Relaxed surfaces of Na3Ti8B18 (R-3m)

Miller indices refer to the conventional cell with roughly a = 3.0 Å, c = 108.9 Å. A slab's termination, or an adsorbate's site, needn't be the most stable one. Unless it was free, the lattice is the bulk crystal's, which may come from another functional.

A (0001) slab (18 B, 3 Na and 8 Ti atoms), relaxed in r2SCAN+rVV10 with the first 23 atoms held:
29
Lattice="3.0363 0 0 -1.5181 2.6295 0 0 0 47.8539" pbc="T T F"
B 0 0 12.795
B 0 1.753 12.795
Ti 1.518 0.876 14.362
B 0 0 15.964
B 0 1.753 15.964
Ti 1.518 0.876 17.566
B 0 0 19.175
B 0 1.753 19.174
Ti 1.518 0.876 20.78
B 0 0 22.384
B 0 1.753 22.383
Ti 1.518 0.876 23.987
B 0 0 25.593
B 0 1.753 25.593
Ti 1.518 0.876 27.199
B 0 0 28.802
B 0 1.753 28.802
Ti 1.518 0.876 30.405
B 0 0 32.011
B 0 1.753 32.011
Ti 1.518 0.876 33.619
B 0 0 35.222
B 0 1.753 35.221
Na 0 0 7.438
Na 1.518 0.876 10.741
Ti 1.518 0.876 36.837
B 0 0 38.389
B 0 1.753 38.389
Na 1.518 0.876 40.415

A (0001) slab (36 B, 6 Na and 16 Ti atoms), relaxed in r2SCAN+rVV10:
58
Lattice="3.0363 0 0 0 5.259 0 0 0 51.1855" pbc="T T F"
Na 0 0.548 7.62
Na 0 3.504 10.706
Na 1.518 0.877 10.798
B 0 1.755 12.798
B 1.518 2.631 12.791
B 1.518 4.381 12.792
B 0 5.257 12.798
Ti 1.518 0.876 14.36
Ti 0 3.506 14.361
B 0 0 15.964
B 0 1.753 15.965
B 1.518 2.629 15.965
B 1.518 4.383 15.965
Ti 1.518 0.876 17.568
Ti 0 3.506 17.568
B 0 0 19.175
B 0 1.753 19.175
B 1.518 2.629 19.175
B 1.518 4.382 19.175
Ti 1.518 0.876 20.78
Ti 0 3.506 20.78
B 0 0 22.384
B 0 1.753 22.384
B 1.518 2.629 22.384
B 1.518 4.382 22.384
Ti 1.518 0.876 23.988
Ti 0 3.506 23.988
B 0 0 25.593
B 0 1.753 25.593
B 1.518 2.629 25.593
B 1.518 4.382 25.593
Ti 1.518 0.877 27.198
Ti 0 3.506 27.198
B 0 0 28.802
B 0 1.753 28.802
B 1.518 2.63 28.802
B 1.518 4.382 28.802
Ti 1.518 0.877 30.405
Ti 0 3.506 30.405
B 0 0 32.011
B 0 1.753 32.011
B 1.518 2.63 32.011
B 1.518 4.383 32.011
Ti 1.518 0.877 33.617
Ti 0 3.506 33.618
B 0 0 35.221
B 0 1.753 35.221
B 1.518 2.629 35.221
B 1.518 4.383 35.221
Ti 1.518 0.877 36.825
Ti 0 3.506 36.825
B 0 1.755 38.387
B 1.518 2.631 38.394
B 1.518 4.381 38.394
B 0 5.257 38.388
Na 1.518 0.876 40.388
Na 0 3.508 40.479
Na 0 1.205 43.565

A (0 1 -1 17) slab (90 B, 15 Na and 40 Ti atoms), relaxed in r2SCAN+rVV10 with the first 44 atoms held:
145
Lattice="3.0363 0 0 1.5181 39.2997 0 0 0 26.9861" pbc="T T F"
B 3.036 10.783 12.072
B 1.518 17.72 12.073
B 3.036 24.656 12.074
B 1.518 31.593 12.074
Ti 1.518 8.968 12.276
Ti 3.036 15.904 12.276
Ti 1.518 22.84 12.277
Ti 3.036 29.779 12.278
Na 1.518 37.091 12.432
B 3.036 7.186 12.493
B 1.518 14.086 12.479
B 3.036 21.022 12.479
B 1.518 27.958 12.479
B 3.036 34.859 12.465
Na 1.518 1.206 12.884
Na 3.036 4.621 13.337
B 1.518 6.853 13.304
B 3.036 13.754 13.29
B 1.518 20.69 13.29
B 3.036 27.626 13.29
B 1.518 34.526 13.276
Ti 1.518 11.933 13.491
Ti 3.036 18.872 13.492
Ti 1.518 25.808 13.493
Ti 3.036 32.744 13.493
B 3.036 10.119 13.695
B 1.518 17.056 13.695
B 3.036 23.992 13.696
B 1.518 30.929 13.697
B 1.518 9.786 14.505
B 3.036 16.723 14.506
B 1.518 23.659 14.507
B 3.036 30.596 14.507
Ti 3.036 7.971 14.709
Ti 1.518 14.907 14.709
Ti 3.036 21.843 14.71
Ti 1.518 28.782 14.711
B 1.518 6.189 14.926
B 3.036 13.089 14.912
B 1.518 20.025 14.912
B 3.036 26.961 14.912
B 1.518 33.862 14.898
Na 3.036 36.094 14.865
Na 3.036 0.209 15.318
Na 1.518 2.976 6.685
Na 1.518 38.709 6.763
Ti 3.036 17.762 7.542
Ti 3.036 31.621 7.54
B 1.518 16.134 7.693
B 1.518 29.989 7.692
B 3.036 36.725 7.795
B 3.036 8.928 7.891
B 3.036 22.861 7.86
Na 3.036 6.424 8.104
B 1.518 36.396 8.214
B 1.518 8.803 8.327
B 3.036 15.689 8.345
B 1.518 22.651 8.341
B 3.036 29.545 8.342
Ti 1.518 13.897 8.689
Ti 3.036 20.785 8.698
Ti 1.518 27.752 8.692
Ti 3.036 34.64 8.696
B 1.518 19.003 8.817
B 1.518 32.849 8.812
B 3.036 12.239 8.918
B 3.036 26.071 8.901
B 1.518 11.806 9.589
B 3.036 18.675 9.636
B 1.518 25.664 9.59
B 3.036 32.54 9.636
Na 3.036 2.422 9.833
Ti 3.036 23.855 9.846
Na 3.036 38.23 9.837
Ti 3.036 10.009 9.88
Ti 1.518 16.888 9.888
Ti 1.518 30.752 9.891
B 1.518 8.154 10.034
B 3.036 15.057 10.039
B 1.518 22.012 10.032
B 3.036 28.915 10.039
B 1.518 35.815 9.999
Na 1.518 5.648 10.839
B 3.036 7.845 10.849
B 3.036 21.675 10.846
B 3.036 35.524 10.819
B 1.518 14.736 10.855
B 1.518 28.604 10.857
Ti 3.036 12.94 11.107
Ti 1.518 19.849 11.059
Ti 3.036 26.803 11.103
Ti 1.518 33.704 11.056
B 1.518 11.137 11.264
B 3.036 18.049 11.28
B 1.518 24.999 11.261
B 3.036 31.912 11.281
B 1.518 12.754 15.721
B 3.036 19.699 15.705
B 1.518 26.61 15.72
B 3.036 33.555 15.728
B 3.036 5.853 15.755
Ti 3.036 10.953 15.872
Ti 1.518 17.901 15.927
Ti 3.036 24.809 15.881
Ti 1.518 31.749 15.884
Na 1.518 3.565 16.03
B 1.518 9.154 16.127
B 3.036 16.075 16.14
B 1.518 23.01 16.13
B 3.036 29.928 16.14
B 3.036 8.858 16.948
B 3.036 22.697 16.947
B 1.518 15.738 16.954
B 1.518 29.592 16.96
Ti 1.518 7.036 17.093
Ti 3.036 13.898 17.135
Ti 1.518 20.863 17.097
Ti 3.036 27.741 17.126
B 3.036 32.829 17.342
B 1.518 12.094 17.391
B 3.036 19.076 17.351
B 1.518 25.942 17.387
B 3.036 5.28 17.451
Na 1.518 34.996 17.606
B 1.518 32.393 18.038
B 3.036 11.696 18.084
B 3.036 25.541 18.081
B 1.518 18.748 18.168
B 1.518 5.095 18.284
Ti 1.518 10.028 18.296
Ti 3.036 16.966 18.289
Ti 1.518 23.861 18.296
Ti 3.036 30.83 18.322
Na 3.036 38.638 18.41
B 3.036 8.228 18.633
B 1.518 15.101 18.643
B 3.036 22.065 18.643
B 1.518 28.92 18.658
Na 3.036 2.948 19.125
B 3.036 14.889 19.122
B 3.036 28.686 19.124
B 1.518 7.797 19.286
B 1.518 21.615 19.29
Ti 3.036 19.99 19.444
Ti 3.036 6.176 19.519

A (1 0 -1 19) slab (90 B, 15 Na and 40 Ti atoms), relaxed in r2SCAN+rVV10 with the first 90 atoms held:
145
Lattice="3.0363 0 0 -1.5181 39.9973 0 0 0 30.6529" pbc="T T F"
B 0 16.281 11.701
B 0 37.438 11.652
Ti 1.518 39.26 11.782
B 1.518 1.053 11.926
B 1.518 30.507 11.934
Ti 0 32.33 12.063
B 0 23.576 12.216
B 1.518 34.155 12.191
Ti 1.518 25.399 12.345
B 1.518 16.645 12.498
B 0 27.225 12.473
Ti 0 18.467 12.628
B 0 1.418 12.723
Na 1.518 3.649 12.665
B 1.518 20.294 12.755
Na 1.518 7.408 12.872
B 0 13.399 13.02
B 0 34.52 12.989
Na 1.518 11.167 13.078
Ti 1.518 36.347 13.116
B 0 38.169 13.245
B 1.518 27.589 13.27
Ti 0 29.414 13.398
B 1.518 31.238 13.527
B 0 20.659 13.552
Ti 1.518 22.484 13.68
B 1.518 13.764 13.817
B 0 24.307 13.809
Ti 0 15.554 13.962
B 1.518 38.533 14.043
B 1.518 17.375 14.091
Ti 1.518 0.358 14.172
B 0 2.148 14.317
B 0 31.602 14.325
Ti 1.518 33.425 14.454
B 1.518 24.671 14.606
B 0 35.25 14.582
Ti 0 26.494 14.736
B 0 17.74 14.888
B 1.518 28.319 14.864
Ti 1.518 19.562 15.018
B 1.518 2.513 15.114
Na 0 4.744 15.056
B 0 21.389 15.145
Na 0 8.503 15.262
B 1.518 14.494 15.411
B 1.518 35.614 15.379
Na 0 12.262 15.469
Ti 0 37.442 15.506
B 1.518 39.263 15.636
B 0 28.684 15.661
Ti 1.518 30.509 15.789
B 1.518 21.754 15.942
B 0 32.332 15.918
Ti 0 23.579 16.071
B 0 14.859 16.208
B 1.518 25.401 16.2
Ti 1.518 16.649 16.352
B 0 39.628 16.433
B 0 18.47 16.482
Ti 0 1.452 16.563
B 1.518 3.242 16.707
B 1.518 32.697 16.715
Ti 0 34.52 16.845
B 0 25.766 16.997
B 1.518 36.345 16.973
Ti 1.518 27.589 17.126
B 1.518 18.835 17.279
B 0 29.414 17.255
Na 1.518 5.839 17.446
Ti 0 20.656 17.409
B 0 3.607 17.504
B 1.518 22.484 17.536
Na 1.518 9.598 17.653
B 0 15.588 17.802
B 0 36.709 17.77
Na 1.518 13.357 17.86
Ti 1.518 38.537 17.897
B 1.518 0.361 18.027
B 1.518 29.779 18.052
Ti 0 31.604 18.18
B 0 22.848 18.333
B 1.518 33.427 18.309
Ti 1.518 24.673 18.461
B 1.518 15.953 18.599
B 0 26.496 18.591
Ti 0 17.743 18.743
B 0 0.726 18.824
B 1.518 19.565 18.873
Ti 1.518 2.547 18.954
B 1.518 32.107 7.671
B 0 32.321 8.135
Ti 1.518 34.239 8.39
B 0 35.912 8.551
B 1.518 36.362 9.179
Ti 0 38.17 9.407
B 1.518 39.769 9.62
Na 0 6.199 9.843
Ti 1.518 31.287 9.751
B 0 33.083 9.787
Na 0 2.395 9.976
Na 0 10.196 10.178
B 1.518 0.248 10.309
B 1.518 26.273 10.317
B 1.518 33.441 10.597
B 0 26.546 10.784
Ti 0 35.256 10.767
B 1.518 37.073 10.845
B 1.518 12.394 10.883
Ti 1.518 28.378 11.081
B 0 30.147 11.136
B 0 12.726 11.267
Ti 1.518 14.585 11.611
B 1.518 23.318 11.666
B 0 33.789 19.11
Ti 1.518 35.579 19.163
B 0 4.34 19.263
B 1.518 26.854 19.366
Ti 0 28.673 19.514
B 1.518 4.714 19.658
B 0 19.942 19.682
B 1.518 30.502 19.664
Ti 1.518 21.76 19.76
B 0 23.565 19.933
B 1.518 16.767 20.218
Na 0 6.869 20.376
B 0 30.848 20.475
Ti 1.518 32.667 20.51
Na 0 14.621 20.556
Na 0 10.835 20.681
B 1.518 23.92 20.738
Ti 0 25.763 20.808
B 0 34.541 20.753
B 0 17.246 20.907
B 1.518 27.562 20.978
Ti 1.518 18.846 21.117
B 1.518 34.755 21.234
B 0 20.669 21.349
B 0 27.938 21.784
Ti 1.518 29.678 21.786
B 1.518 21.143 21.982
Ti 0 22.824 22.136
B 1.518 24.629 22.408
B 0 25.104 23.035
Ti 1.518 26.747 23.117

A (0 1 -1 17) slab (90 B, 15 Na and 40 Ti atoms), relaxed in r2SCAN+rVV10 with the first 50 atoms held:
145
Lattice="3.0363 0 0 1.5181 39.2997 0 0 0 26.8314" pbc="T T F"
B 3.036 6.251 11.918
B 3.036 24.74 11.916
B 1.518 31.677 11.917
B 3.036 38.614 11.918
Ti 1.518 4.437 12.122
Ti 1.518 22.926 12.12
Ti 3.036 29.862 12.12
Ti 1.518 36.798 12.121
B 3.036 2.616 12.323
B 1.518 9.516 12.309
Na 3.036 11.748 12.276
B 3.036 21.143 12.337
B 1.518 28.044 12.323
B 3.036 34.98 12.323
Na 1.518 15.164 12.728
B 1.518 2.283 13.134
B 3.036 9.184 13.12
B 1.518 20.811 13.148
B 3.036 27.711 13.134
B 1.518 34.647 13.134
Na 3.036 18.579 13.18
Ti 3.036 0.465 13.337
Ti 1.518 7.401 13.337
Ti 1.518 25.891 13.335
Ti 3.036 32.829 13.336
B 3.036 5.587 13.54
B 3.036 24.076 13.539
B 1.518 31.013 13.539
B 3.036 37.95 13.54
B 1.518 23.743 14.349
B 1.518 5.254 14.351
B 3.036 30.68 14.35
B 1.518 37.617 14.351
Ti 3.036 3.44 14.555
Ti 3.036 21.929 14.553
Ti 1.518 28.865 14.553
Ti 3.036 35.801 14.554
B 3.036 8.519 14.742
Na 1.518 10.751 14.709
B 1.518 1.619 14.756
B 1.518 20.146 14.77
B 3.036 27.047 14.756
B 1.518 33.983 14.756
Na 3.036 14.167 15.162
B 3.036 1.286 15.567
B 1.518 8.187 15.553
Na 1.518 17.582 15.614
B 3.036 19.814 15.581
B 1.518 26.714 15.567
B 3.036 33.65 15.567
Na 1.518 16.933 6.507
Na 3.036 13.397 6.648
B 3.036 4.461 7.711
B 1.518 11.395 7.66
B 3.036 22.86 7.736
B 1.518 29.899 7.705
B 3.036 36.829 7.708
Na 3.036 20.354 7.936
B 3.036 11.077 8.063
B 1.518 4.229 8.167
B 1.518 22.737 8.172
B 3.036 29.671 8.17
B 1.518 36.594 8.167
Ti 3.036 2.329 8.543
Ti 1.518 9.271 8.54
Ti 1.518 27.777 8.536
Ti 3.036 34.694 8.54
B 1.518 0.675 8.757
B 3.036 7.618 8.764
B 3.036 26.143 8.777
B 1.518 33.044 8.757
B 3.036 0.286 9.445
B 1.518 7.229 9.445
B 1.518 25.73 9.445
B 3.036 32.653 9.444
Ti 3.036 5.431 9.715
Na 1.518 12.901 9.7
Na 3.036 16.382 9.665
Ti 3.036 23.951 9.724
Ti 1.518 30.864 9.71
Ti 3.036 37.796 9.711
B 3.036 10.47 9.837
B 1.518 3.578 9.867
B 1.518 22.1 9.881
B 3.036 29.018 9.867
B 1.518 35.946 9.866
B 3.036 3.263 10.695
B 1.518 10.184 10.669
Na 1.518 19.599 10.685
B 3.036 21.797 10.696
B 1.518 28.694 10.694
B 3.036 35.626 10.694
Ti 1.518 1.457 10.949
Ti 1.518 33.822 10.949
Ti 3.036 8.386 10.953
Ti 3.036 26.89 10.952
B 1.518 6.58 11.111
B 1.518 25.083 11.114
B 3.036 32.012 11.112
B 1.518 38.948 11.113
Ti 3.036 6.391 15.722
Ti 3.036 24.915 15.779
Ti 1.518 31.844 15.786
Ti 3.036 38.775 15.783
B 1.518 4.581 15.98
B 1.518 23.106 15.977
B 3.036 30.031 15.981
B 1.518 36.964 15.981
B 3.036 4.248 16.793
B 3.036 22.784 16.785
B 1.518 29.696 16.785
B 3.036 36.627 16.786
Ti 1.518 20.983 16.936
Ti 1.518 2.416 16.951
Ti 3.036 27.872 16.955
Ti 1.518 34.802 16.956
B 3.036 0.627 17.203
B 1.518 7.435 17.18
B 1.518 26.073 17.205
B 3.036 33.003 17.207
B 3.036 19.208 17.251
Na 3.036 9.597 17.445
B 3.036 6.98 17.88
B 1.518 0.29 18.021
B 3.036 25.746 18.029
B 1.518 32.669 18.028
B 1.518 19.014 18.08
Ti 1.518 23.932 18.145
Ti 3.036 30.845 18.146
Ti 1.518 37.774 18.146
Ti 1.518 5.401 18.174
Na 1.518 13.182 18.232
B 3.036 3.596 18.48
B 3.036 22.167 18.476
B 1.518 29.083 18.485
B 3.036 36.011 18.485
Na 3.036 16.832 18.764
B 1.518 3.162 19.142
B 1.518 21.743 19.137
B 3.036 28.649 19.143
B 1.518 35.577 19.144
Ti 3.036 1.529 19.295
Ti 3.036 20.087 19.326
Ti 1.518 26.999 19.287
Ti 3.036 33.93 19.289

A (0 1 -1 11) slab (72 B, 12 Na and 32 Ti atoms), relaxed in r2SCAN+rVV10 with the first 44 atoms held:
116
Lattice="3.0363 0 0 1.5181 37.6219 0 0 0 25.1698" pbc="T T F"
B 3.036 3.467 10.799
B 1.518 6.755 10.764
B 1.518 34.435 10.848
B 1.518 21.127 10.947
B 3.036 24.455 10.923
B 3.036 31.108 10.873
Ti 1.518 1.694 11.236
Ti 1.518 29.331 11.309
Ti 3.036 19.354 11.384
B 3.036 6.531 11.611
B 3.036 27.557 11.745
B 3.036 34.21 11.695
B 1.518 37.537 11.671
B 1.518 17.614 11.829
B 1.518 24.23 11.77
Ti 1.518 4.791 12.057
Ti 1.518 32.435 12.132
Ti 3.036 22.451 12.205
B 3.036 3.018 12.493
B 3.036 37.312 12.518
B 1.518 20.678 12.642
B 1.518 27.331 12.592
B 3.036 30.659 12.567
B 3.036 17.39 12.677
Na 1.518 8.291 12.984
Na 3.036 11.735 12.991
Na 1.518 15.18 12.998
Ti 3.036 25.557 13.028
Ti 1.518 35.535 12.953
B 1.518 2.793 13.34
B 3.036 6.081 13.305
B 1.518 30.434 13.415
B 3.036 33.761 13.39
B 3.036 20.453 13.489
B 1.518 23.781 13.464
Ti 3.036 1.02 13.777
Ti 1.518 18.68 13.925
Ti 3.036 28.657 13.85
B 1.518 5.857 14.153
B 1.518 33.536 14.237
B 3.036 36.863 14.212
B 3.036 23.556 14.311
B 1.518 26.883 14.287
B 3.036 16.94 14.371
Na 3.035 13.594 6.838
Na 1.518 9.502 7.444
Na 1.518 17.135 7.405
B 3.037 4.204 7.66
B 1.518 21.947 7.82
B 3.036 31.891 7.751
Ti 1.518 36.79 8.013
Ti 3.036 26.819 8.089
B 1.518 4.068 8.167
B 3.036 21.804 8.32
B 1.518 31.75 8.256
B 1.518 25.219 8.445
B 3.036 35.192 8.37
B 3.036 7.501 8.564
Ti 3.036 2.293 8.769
Ti 3.036 29.949 8.841
Ti 1.518 19.972 8.911
B 1.518 7.276 9.009
B 1.518 0.538 9.123
B 1.518 34.879 9.111
B 3.036 24.909 9.188
B 1.518 28.195 9.196
B 3.036 18.365 9.326
Ti 3.036 5.433 9.538
Ti 3.036 33.129 9.597
Ti 1.518 23.161 9.678
Na 1.518 12.497 9.847
B 1.518 3.667 9.936
B 3.036 0.337 9.974
B 3.036 27.984 10.049
B 1.518 31.331 10.015
B 1.518 18.055 10.108
B 3.036 21.364 10.085
Na 3.036 15.864 10.248
Na 3.036 9.159 10.445
Ti 1.518 26.236 10.537
Ti 3.036 36.21 10.464
Ti 3.036 4.09 14.543
Ti 3.036 31.754 14.624
Ti 1.518 21.78 14.692
B 1.518 2.344 15.041
B 3.036 26.659 15.145
B 1.518 30.007 15.112
B 1.518 36.631 15.068
B 1.518 16.721 15.23
B 3.036 20.031 15.178
Ti 3.036 34.836 15.488
Ti 1.518 24.865 15.56
Na 3.036 14.321 15.767
B 3.036 2.112 15.88
B 1.518 5.331 15.854
Na 3.036 7.484 15.871
Na 1.519 10.825 16.046
B 1.518 19.841 16.036
B 3.036 23.115 16.047
B 3.036 29.794 15.964
B 1.518 33.086 15.975
Ti 1.518 0.374 16.248
Ti 1.518 28.041 16.32
Ti 3.036 18.104 16.363
B 3.036 4.968 16.616
B 3.036 32.773 16.715
B 1.518 22.809 16.788
B 1.518 36.202 16.827
B 3.036 26.241 16.902
Ti 1.518 3.468 17.023
B 1.519 16.326 17.046
Ti 3.036 21.206 17.143
Ti 1.518 31.174 17.072
B 3.036 36.064 17.338
B 1.518 26.1 17.41
B 3.037 16.151 17.469

A (0 1 -1 14) slab (90 B, 15 Na and 40 Ti atoms), relaxed in r2SCAN+rVV10 with the first 91 atoms held:
145
Lattice="3.0363 0 0 0 38.38 0 0 0 31.0651" pbc="T T F"
B 0 26.05 11.637
B 1.518 12.522 11.698
B 1.518 29.371 11.833
Ti 1.518 24.248 11.954
B 1.518 19.127 12.077
Na 1.518 3.143 12.233
B 1.518 36.014 12.224
B 0 22.448 12.272
B 0 0.917 12.407
Ti 0 17.323 12.393
Na 0 6.579 12.468
B 0 12.242 12.528
Ti 0 34.216 12.543
Na 1.518 10.016 12.702
B 1.518 15.525 12.711
B 0 29.09 12.663
B 1.518 32.412 12.859
Ti 1.518 27.291 12.981
B 1.518 22.168 13.103
B 1.518 0.637 13.238
B 0 25.489 13.298
Ti 0 20.369 13.421
B 0 15.245 13.542
Ti 0 37.251 13.567
B 1.518 18.567 13.738
B 0 32.131 13.689
Ti 1.518 13.447 13.86
B 1.518 35.453 13.885
Ti 1.518 30.33 14.006
B 1.518 25.209 14.129
B 0 11.681 14.189
B 0 28.531 14.324
Ti 0 23.407 14.446
B 0 18.287 14.568
Na 0 2.302 14.725
B 0 35.173 14.716
B 1.518 21.608 14.764
B 1.518 0.076 14.899
Ti 1.518 16.483 14.884
Na 1.518 5.739 14.959
B 1.518 11.401 15.02
Ti 1.518 33.375 15.034
Na 0 9.176 15.194
B 0 14.685 15.203
B 1.518 28.25 15.155
B 0 31.571 15.35
Ti 0 26.45 15.473
B 0 21.327 15.594
B 0 38.176 15.729
B 1.518 24.649 15.79
Ti 1.518 19.528 15.912
B 1.518 14.404 16.033
Ti 1.518 36.411 16.058
B 0 17.727 16.229
B 1.518 31.29 16.181
Ti 0 12.606 16.351
B 0 34.613 16.377
Ti 0 29.489 16.498
B 0 24.368 16.62
B 1.518 10.841 16.681
B 1.518 27.69 16.816
Ti 1.518 22.567 16.937
B 1.518 17.446 17.06
Na 1.518 1.461 17.216
B 1.518 34.332 17.207
B 0 20.767 17.255
Ti 0 15.642 17.376
B 0 37.615 17.39
Na 0 4.898 17.451
B 0 10.561 17.511
Ti 0 32.534 17.526
B 0 27.409 17.646
Na 1.518 8.335 17.685
B 1.518 13.844 17.694
B 1.518 30.73 17.842
Ti 1.518 25.61 17.964
B 1.518 20.486 18.085
B 1.518 37.335 18.221
B 0 23.808 18.281
Ti 0 18.687 18.403
B 0 13.563 18.525
Ti 0 35.57 18.55
B 1.518 16.886 18.721
B 0 30.45 18.672
Ti 1.518 11.765 18.843
B 1.518 33.772 18.868
Ti 1.518 28.648 18.989
B 1.518 23.527 19.112
B 0 10 19.172
B 0 26.849 19.307
Ti 0 21.726 19.429
Ti 0 18.946 7.546
B 1.518 17.32 7.8
B 0 16.923 8.481
Ti 0 21.971 8.566
B 0 27.075 8.592
B 1.518 20.244 8.758
Ti 1.518 15.141 8.906
B 1.518 26.905 9.094
Na 0 3.756 9.228
Na 1.518 7.367 9.326
B 0 13.583 9.299
Ti 0 25.07 9.528
B 0 19.953 9.596
B 1.518 23.267 9.751
Na 0 10.998 9.898
Ti 1.518 18.187 9.95
B 1.518 13.173 10.025
B 1.518 1.7 10.177
B 0 16.374 10.211
Ti 0 28.097 10.55
B 0 1.4 10.599
B 0 23.004 10.593
B 1.518 26.325 10.804
Ti 1.518 21.201 10.934
B 1.518 16.093 11.044
Ti 1.518 37.989 11.147
B 0 19.411 11.271
Ti 0 14.303 11.416
B 0 36.35 11.481
Ti 0 31.129 11.666
B 0 16.689 19.294
B 1.518 9.669 19.673
B 0 33.497 19.705
B 1.518 19.955 19.844
B 1.518 36.707 19.907
Na 0 0.498 20.016
Ti 1.518 31.703 19.974
B 1.518 26.554 20.142
B 0 19.709 20.344
B 0 29.919 20.343
Ti 0 24.777 20.366
Na 1.518 4.078 20.585
B 0 36.307 20.645
Na 0 7.681 20.675
Ti 1.518 34.745 21.02
B 1.518 29.658 21.192
B 0 32.974 21.428
Ti 0 27.834 21.453
B 1.518 25.928 21.837
B 1.518 32.589 22.105
B 0 25.814 22.359
Ti 0 30.97 22.446
B 1.518 29.135 22.933
B 0 28.902 23.405

A (0 1 -1 11) slab (72 B, 12 Na and 32 Ti atoms), relaxed in r2SCAN+rVV10 with the first 46 atoms held:
116
Lattice="3.0363 0 0 1.5181 37.6219 0 0 0 25.0858" pbc="T T F"
B 3.036 0.364 10.799
B 1.518 3.692 10.774
B 1.518 31.333 10.848
B 3.036 21.352 10.923
B 3.036 28.005 10.873
B 1.518 18.063 10.958
Ti 3.036 36.209 11.235
Na 3.036 8.964 11.266
Na 1.518 12.409 11.272
Na 3.036 15.854 11.279
Ti 1.518 26.231 11.31
B 3.036 3.467 11.622
B 1.518 6.755 11.587
B 3.036 24.455 11.745
B 3.036 31.108 11.696
B 1.518 34.435 11.671
B 1.518 21.127 11.77
Ti 1.518 1.694 12.058
Ti 1.518 29.331 12.131
Ti 3.036 19.354 12.206
B 3.036 6.531 12.434
B 3.036 34.21 12.518
B 1.518 37.537 12.493
B 1.518 24.23 12.592
B 3.036 27.557 12.568
B 1.518 17.614 12.652
Ti 1.518 4.791 12.879
Ti 3.036 22.451 13.028
Ti 1.518 32.435 12.954
B 3.036 3.018 13.316
B 3.036 37.312 13.34
B 1.518 27.331 13.415
B 3.036 30.659 13.39
B 3.036 17.39 13.499
B 1.518 20.678 13.464
Na 1.518 8.291 13.807
Na 3.036 11.735 13.814
Na 1.518 15.18 13.82
Ti 1.518 35.535 13.776
Ti 3.036 25.557 13.851
B 3.036 6.081 14.128
B 1.518 2.793 14.163
B 1.518 30.434 14.237
B 3.036 33.761 14.213
B 3.036 20.453 14.311
B 1.518 23.781 14.287
B 3.036 1.152 7.675
B 3.036 28.788 7.75
Ti 1.518 6.053 7.915
B 1.518 18.778 7.869
Ti 1.518 33.693 8.013
Na 1.518 9.316 8.062
Na 3.036 12.87 8.093
Ti 3.036 23.719 8.087
B 1.518 1.002 8.18
B 3.036 4.445 8.298
B 3.036 18.692 8.325
B 1.518 28.649 8.256
B 3.036 32.093 8.37
Na 1.518 16.352 8.475
B 1.518 22.132 8.457
Ti 3.036 26.848 8.843
Ti 1.518 36.829 8.77
B 1.518 4.135 9.04
B 3.036 7.268 9.026
B 1.518 31.779 9.11
B 3.036 35.073 9.121
B 3.036 21.805 9.183
B 1.518 25.097 9.196
Ti 3.036 2.377 9.525
Ti 3.036 30.028 9.596
Ti 1.518 20.072 9.714
B 1.518 0.584 9.941
B 1.518 7.178 9.868
B 3.036 24.88 10.048
B 1.518 28.23 10.015
B 1.518 34.861 9.974
B 3.036 18.247 10.1
Ti 3.036 5.443 10.398
Ti 1.518 23.136 10.538
Ti 3.036 33.112 10.462
Ti 3.036 1.008 14.548
Ti 3.036 28.654 14.624
Ti 1.518 18.702 14.688
B 1.518 5.898 14.986
B 3.036 36.887 15.038
B 3.036 23.561 15.144
B 1.518 26.905 15.112
B 1.518 33.536 15.071
B 3.036 16.966 15.218
Ti 3.036 4.072 15.372
Ti 3.036 31.738 15.49
Ti 1.518 21.768 15.561
B 1.518 2.339 15.902
B 1.518 36.67 15.89
B 3.036 20.009 16.046
B 3.036 26.694 15.965
B 1.518 29.988 15.976
B 1.518 16.876 16.06
Ti 3.036 34.918 16.243
Ti 1.518 24.938 16.316
B 3.036 2.013 16.629
Na 3.036 7.793 16.611
B 3.036 29.674 16.716
B 1.518 5.453 16.761
B 1.518 19.7 16.788
B 1.518 33.117 16.83
B 3.036 23.142 16.906
Ti 1.518 0.425 16.999
Na 1.518 11.275 16.993
Na 3.036 14.828 17.024
Ti 1.518 28.074 17.073
B 3.036 5.366 17.217
Ti 3.036 18.092 17.17
B 3.036 32.979 17.336
B 1.518 22.992 17.411
